Relaxed surfaces of GeCu3 (Pmmn)

Miller indices refer to the conventional cell with roughly a = 5.2 Å, b = 4.2 Å, c = 4.5 Å. A slab's termination, or an adsorbate's site, needn't be the most stable one. Unless it was free, the lattice is the bulk crystal's, which may come from another functional.

A (001) slab (18 Cu and 6 Ge atoms), relaxed in r2SCAN:
24
Lattice="4.1665 0 0 0 5.2507 0 0 0 26.2188" pbc="T T F"
Ge 3.125 1.313 7.149
Cu 3.125 3.938 7.238
Cu 1.042 0.028 7.817
Cu 1.042 2.597 7.817
Cu 3.125 0.016 9.378
Cu 3.125 2.609 9.378
Ge 1.042 3.938 10.024
Cu 1.042 1.313 10.084
Cu 3.125 3.938 11.611
Ge 3.125 1.313 11.692
Cu 1.042 0.007 12.34
Cu 1.042 2.619 12.34
Cu 3.125 2.632 13.879
Cu 3.125 5.244 13.879
Ge 1.042 3.938 14.527
Cu 1.042 1.313 14.608
Cu 3.125 3.938 16.135
Ge 3.125 1.313 16.195
Cu 1.042 2.642 16.841
Cu 1.042 5.234 16.841
Cu 3.125 2.653 18.402
Cu 3.125 5.223 18.402
Cu 1.042 1.313 18.98
Ge 1.042 3.938 19.069

A (010) slab (18 Cu and 6 Ge atoms), relaxed in r2SCAN:
24
Lattice="4.5218 0 0 0 5.2507 0 0 0 24.5562" pbc="T T F"
Ge 3.036 3.938 6.932
Cu 3.032 1.313 7.07
Cu 0.753 2.646 7.068
Cu 0.753 5.23 7.068
Ge 1.462 1.313 9.096
Cu 3.773 2.66 9.144
Cu 3.773 5.216 9.144
Cu 1.548 3.938 9.156
Cu 0.743 0.007 11.222
Cu 3.016 1.313 11.215
Cu 0.743 2.618 11.222
Ge 3.048 3.938 11.264
Ge 1.474 1.313 13.292
Cu 3.779 2.632 13.334
Cu 1.506 3.938 13.341
Cu 3.779 5.244 13.334
Cu 0.749 0.035 15.412
Cu 2.974 1.313 15.4
Cu 0.749 2.591 15.412
Ge 3.059 3.938 15.46
Cu 3.769 0.021 17.489
Cu 3.769 2.604 17.489
Cu 1.49 3.938 17.486
Ge 1.486 1.313 17.624

A (201) slab (30 Cu and 10 Ge atoms), relaxed in r2SCAN:
40
Lattice="4.1665 0 0 0 10.4573 0 0 0 24.0194" pbc="T T F"
Ge 1.042 0.665 7.126
Cu 1.042 3.199 7.298
Cu 1.042 5.872 7.269
Cu 1.042 8.498 7.293
Ge 3.125 7.211 7.604
Cu 3.125 4.544 7.822
Cu 3.125 9.8 7.786
Cu 3.125 1.908 7.852
Ge 1.042 4.527 9.363
Cu 1.042 7.169 9.446
Cu 1.042 9.815 9.406
Cu 1.042 1.91 9.521
Cu 3.125 8.428 10.037
Ge 3.125 0.633 10.096
Cu 3.125 3.27 10.091
Cu 3.125 5.884 10.053
Ge 1.042 8.418 11.626
Cu 1.042 0.616 11.748
Cu 1.042 3.265 11.68
Cu 1.042 5.85 11.692
Cu 3.125 1.932 12.271
Cu 3.125 7.156 12.328
Cu 3.125 9.74 12.339
Ge 3.125 4.587 12.393
Ge 1.042 1.915 13.923
Cu 1.042 9.736 13.928
Cu 1.042 4.577 13.982
Cu 1.042 7.122 13.967
Cu 3.125 0.638 14.499
Cu 3.125 3.191 14.613
Cu 3.125 5.836 14.574
Ge 3.125 8.478 14.657
Cu 1.042 0.64 16.168
Cu 1.042 3.205 16.234
Cu 1.042 8.462 16.197
Ge 1.042 5.794 16.416
Cu 3.125 4.507 16.726
Cu 3.125 9.806 16.721
Cu 3.125 7.134 16.751
Ge 3.125 1.883 16.893

A (101) slab (18 Cu and 6 Ge atoms), relaxed in r2SCAN:
24
Lattice="4.1665 0 0 0 6.9294 0 0 0 23.8322" pbc="T T F"
Cu 1.042 4.929 7.322
Cu 3.125 3.59 7.525
Ge 3.125 6.027 8.012
Cu 1.042 0.364 8.148
Ge 1.042 2.82 8.544
Cu 3.125 1.467 9.017
Cu 1.042 5.316 9.784
Cu 3.125 3.909 9.971
Cu 1.042 0.941 10.572
Cu 3.125 6.383 10.642
Cu 1.042 3.346 11.369
Ge 3.125 1.952 11.641
Ge 1.042 5.872 12.191
Cu 3.125 4.478 12.463
Cu 1.042 1.441 13.19
Cu 3.125 6.883 13.261
Cu 1.042 3.915 13.861
Cu 3.125 2.507 14.048
Cu 1.042 6.357 14.815
Ge 3.125 5.004 15.288
Cu 3.125 0.531 15.684
Ge 1.042 1.797 15.82
Cu 1.042 4.234 16.307
Cu 3.125 2.895 16.51
